Relaxed surfaces of N5Sc2Hf2Li2 (P-3m1)

Miller indices refer to the conventional cell with roughly a = 3.2 Å, c = 13.2 Å. A slab's termination, or an adsorbate's site, needn't be the most stable one. Unless it was free, the lattice is the bulk crystal's, which may come from another functional.

A (0001) slab (2 Hf, 2 Li, 5 N and 2 Sc atoms), relaxed in r2SCAN:
11
Lattice="3.2054 0 0 -1.6027 2.7759 0 0 0 26.9734" pbc="T T F"
Li 0 1.851 7.408
N 1.603 0.925 8.401
Hf 0 0 9.558
N 0 1.851 10.849
Sc 1.603 0.925 12.228
N 0 0 13.487
Sc 0 1.851 14.745
N 1.603 0.925 16.124
Hf 0 0 17.415
N 0 1.851 18.572
Li 1.603 0.925 19.566

A (01-13) slab (10 Hf, 10 Li, 25 N and 10 Sc atoms), relaxed in r2SCAN:
55
Lattice="3.2054 0 0 -1.6027 15.6603 0 0 0 25.8727" pbc="T T F"
Li 1.603 6.79 7.265
N 0 7.98 7.781
Hf 1.603 9.395 8.065
N 0 10.998 8.127
Sc 1.603 12.654 8.256
N 0 14.186 8.298
Sc 0 0.068 8.449
N 1.603 1.724 8.44
Hf 0 3.235 8.607
N 1.603 4.745 8.59
Li 0 6.029 8.814
Li 0 8.086 9.831
N 1.603 9.343 10.145
Hf 0 10.907 10.356
N 1.603 12.444 10.433
Sc 0 14.093 10.546
N 0 0.005 10.601
Sc 1.603 1.53 10.743
N 0 3.212 10.688
Hf 1.603 4.843 10.817
N 0 6.32 10.932
Li 1.603 7.549 11.306
Li 1.603 9.603 12.212
N 0 10.81 12.55
Hf 1.603 12.356 12.69
N 0 13.917 12.829
N 1.603 1.476 12.936
Sc 1.603 15.555 12.856
Sc 0 3.058 13.017
N 1.603 4.695 13.044
Hf 0 6.256 13.182
N 1.603 7.803 13.323
Li 0 9.01 13.661
Li 0 11.064 14.567
N 1.603 12.293 14.941
Sc 1.603 1.423 15.13
Hf 0 13.77 15.055
N 1.603 15.4 15.185
N 0 2.948 15.272
Sc 1.603 4.52 15.326
N 0 6.169 15.44
Hf 1.603 7.706 15.517
N 0 9.27 15.727
Li 1.603 10.527 16.041
Li 1.603 12.584 17.059
N 0 13.868 17.283
Hf 1.603 15.378 17.265
N 1.603 1.228 17.433
Sc 0 2.885 17.424
N 1.603 4.427 17.575
Sc 0 5.958 17.617
N 1.603 7.615 17.746
Hf 0 9.218 17.808
N 1.603 10.633 18.092
Li 0 11.822 18.608

A (01-14) slab (10 Hf, 10 Li, 25 N and 10 Sc atoms), relaxed in r2SCAN:
55
Lattice="3.2054 0 0 0 17.297 0 0 0 24.4097" pbc="T T F"
Li 0 5.495 7.326
N 1.603 4.281 7.451
N 1.603 1.316 7.749
Hf 0 2.822 7.684
Li 0 8.189 8.028
Sc 0 17.015 8.001
N 1.603 15.49 8.079
N 1.603 12.368 8.336
Sc 0 13.996 8.252
N 1.603 9.362 8.357
Hf 0 10.807 8.474
N 0 6.291 9.417
Hf 1.603 4.811 9.565
Li 1.603 7.593 9.597
N 0 3.156 9.735
Sc 1.603 1.499 10.05
N 0 17.273 10.146
Sc 1.603 15.719 10.327
Li 1.603 9.727 10.373
N 0 10.991 10.548
N 0 14.09 10.453
Hf 1.603 12.571 10.574
N 1.603 8.106 11.644
Hf 0 6.564 11.699
N 1.603 4.995 11.794
Li 0 9.349 11.853
Sc 0 3.368 12.026
N 1.603 1.782 12.205
Sc 0 0.196 12.384
Li 0 11.511 12.556
N 1.603 15.866 12.616
Hf 0 14.297 12.711
N 1.603 12.755 12.766
Hf 1.603 8.29 13.836
N 0 9.87 13.862
N 0 6.771 13.957
Li 1.603 11.134 14.037
Sc 1.603 5.142 14.082
N 0 3.587 14.264
Sc 1.603 2.065 14.36
N 0 0.408 14.674
Li 1.603 13.268 14.812
Hf 1.603 16.05 14.845
N 0 14.57 14.993
Hf 0 10.054 15.935
N 1.603 8.493 16.073
N 1.603 11.499 16.053
Sc 0 6.865 16.158
N 1.603 5.371 16.331
Sc 0 3.846 16.408
Li 0 12.672 16.382
Hf 0 0.742 16.726
N 1.603 2.248 16.661
N 1.603 16.58 16.959
Li 0 15.366 17.084

A (01-12) slab (20 Hf, 20 Li, 50 N and 20 Sc atoms), relaxed in r2SCAN with the first 42 atoms held:
110
Lattice="6.4107 0 0 0 14.3777 0 0 0 27.8031" pbc="T T F"
Li 0 8.381 11.649
Li 3.205 8.381 11.649
N 0 13.37 11.566
N 3.205 13.37 11.566
Sc 1.603 0.627 11.885
Sc 4.808 0.627 11.885
N 0 2.144 12.253
N 3.205 2.144 12.253
Sc 1.603 3.661 12.621
Sc 4.808 3.661 12.621
N 0 5.296 12.94
N 3.205 5.296 12.94
Li 0 10.285 12.858
Li 3.205 10.285 12.858
Hf 1.603 6.819 13.305
Hf 4.808 6.819 13.305
N 1.603 11.443 13.376
N 4.808 11.443 13.376
N 0 8.295 13.691
N 3.205 8.295 13.691
Hf 0 12.918 13.762
Hf 3.205 12.918 13.762
N 1.603 0.064 14.127
N 4.808 0.064 14.127
Li 1.603 9.453 14.209
Li 4.808 9.453 14.209
Sc 0 1.699 14.446
Sc 3.205 1.699 14.446
N 1.603 3.216 14.814
N 4.808 3.216 14.814
Sc 0 4.733 15.182
Sc 3.205 4.733 15.182
Li 1.603 11.356 15.418
Li 4.808 11.356 15.418
N 1.603 6.368 15.501
N 4.808 6.368 15.501
Hf 0 7.891 15.866
Hf 3.205 7.891 15.866
N 0 12.514 15.937
N 3.205 12.514 15.937
N 1.603 9.367 16.251
N 4.808 9.367 16.251
Sc 1.603 1.916 7.571
Li 3.214 8.216 7.575
Li 6.403 8.214 7.582
N 0.12 3.273 7.896
N 3.087 3.27 7.902
Hf 4.806 4.551 8.257
Hf 1.604 4.77 8.334
N 1.603 9.345 8.275
N 4.808 9.355 8.258
N 3.237 6.145 8.561
N 6.381 6.147 8.569
Hf 0.005 10.691 8.744
Hf 3.2 10.691 8.743
Li 4.803 7.313 8.996
Li 1.609 7.392 9.039
N 1.603 12.248 9.063
N 4.809 12.293 9.056
Sc 3.243 13.859 9.396
Sc 6.374 13.859 9.394
N 1.602 1.089 9.542
N 4.809 0.977 9.762
Sc 3.24 2.53 10.044
Sc 6.377 2.532 10.043
N 4.81 4.201 10.309
Li 1.602 9.193 10.343
Li 4.808 9.162 10.308
N 1.6 4.273 10.371
Hf 6.403 5.804 10.748
Hf 3.212 5.797 10.761
N 3.212 10.339 10.799
N 6.404 10.339 10.799
N 1.602 7.241 11.117
N 4.808 7.238 11.117
Hf 4.808 11.849 11.232
Hf 1.603 11.883 11.221
Hf 4.806 13.943 16.317
Hf 1.604 13.954 16.3
N 3.207 1.138 16.721
N 6.409 1.125 16.717
Li 3.206 10.574 16.735
Li 6.41 10.559 16.728
Sc 1.61 2.796 16.968
Sc 4.801 2.792 16.964
N 0.001 4.259 17.332
N 3.205 4.304 17.409
Sc 1.627 5.855 17.757
Sc 4.783 5.854 17.758
N 3.205 7.538 17.974
Li 0.008 12.405 18.027
Li 3.198 12.427 18.056
N 0.001 7.429 18.155
Hf 1.617 9.094 18.361
Hf 4.793 9.092 18.361
N 1.601 13.624 18.512
N 4.81 13.621 18.502
N 0 10.453 18.746
Hf 0.001 0.706 18.761
Hf 3.203 0.765 18.778
N 3.205 10.434 18.798
N 1.609 2.164 19.178
N 4.801 2.162 19.187
Sc 6.409 3.719 19.426
Sc 3.205 3.939 19.539
Li 1.591 11.583 19.491
Li 4.82 11.585 19.48
N 1.463 5.203 19.815
N 4.946 5.204 19.813
Sc -0.001 6.523 20.193

A (01-11) slab (16 Hf, 16 Li, 40 N and 16 Sc atoms), relaxed in r2SCAN:
88
Lattice="6.4107 0 0 -1.6027 13.5499 0 0 0 25.8682" pbc="T T F"
Li 1.605 7.767 6.612
Li 4.806 7.753 6.616
N -0.004 8.642 7.46
N 3.209 8.64 7.461
N 0 0.377 7.717
Sc 1.501 1.56 8.246
Sc 4.91 1.56 8.246
Hf 1.602 9.75 8.319
Hf 4.808 9.753 8.297
N 3.205 3.057 8.821
N 0 3.034 8.884
N 0.025 11.18 9.013
N 3.181 11.18 9.013
Li 0.001 7.644 9.236
Li 3.205 7.652 9.246
Sc 4.808 12.745 9.379
Hf 1.612 4.352 9.543
Hf 4.799 4.351 9.543
Sc 1.603 12.641 9.606
N -0.001 5.766 10.106
N 3.206 5.766 10.111
N 1.606 0.59 10.217
N 4.805 0.59 10.217
N 1.603 8.905 10.233
N 4.808 8.919 10.223
Li 1.595 6.858 10.734
Li 4.816 6.855 10.732
Sc 0 1.984 10.936
Sc 3.205 1.967 10.884
Hf -0.013 10.274 10.969
Hf 3.218 10.274 10.969
N 1.606 3.572 11.489
N 4.805 3.572 11.489
N 1.603 11.708 11.632
N 4.808 11.678 11.667
Hf 0 5.028 12.165
Hf 3.205 5.042 12.165
Li 1.6 8.408 12.295
Li 4.811 8.4 12.301
Sc -0.003 13.25 12.271
Sc 3.208 13.25 12.271
N 1.6 6.379 12.829
N 4.811 6.381 12.828
N 0 1.139 12.949
N 3.205 1.136 12.919
N 0.003 9.445 13.039
N 3.203 9.444 13.04
Sc 1.606 2.575 13.597
Sc 4.805 2.575 13.597
Li 0.003 7.417 13.573
Li 3.203 7.425 13.567
Hf 1.603 10.796 13.703
Hf 4.808 10.783 13.703
N 0 4.117 14.237
N 3.205 4.147 14.201
N -0.003 12.252 14.379
N 3.209 12.253 14.379
Sc 3.205 0.291 14.933
Hf 1.616 5.551 14.899
Hf 4.795 5.551 14.899
Sc 0 0.307 14.984
Li 0.008 8.967 15.134
Li 3.197 8.969 15.136
N 0 6.92 15.635
N 3.205 6.905 15.645
N 1.6 1.685 15.651
N 4.811 1.684 15.651
N 1.603 10.059 15.762
N 4.807 10.059 15.758
Sc 0 3.184 16.262
Hf -0.009 11.473 16.325
Hf 3.215 11.474 16.325
Sc 3.205 3.08 16.489
Li 1.602 8.181 16.632
Li 4.808 8.173 16.622
N 1.578 4.645 16.855
N 4.833 4.645 16.855
N 1.603 12.791 16.984
N 4.808 12.767 17.047
Hf 0 6.075 17.549
Sc 1.705 0.715 17.622
Sc 4.706 0.715 17.622
Hf 3.205 6.072 17.571
N 3.205 1.898 18.152
N 1.607 7.183 18.409
N 4.804 7.184 18.407
Li -0.002 8.058 19.257
Li 3.208 8.071 19.252
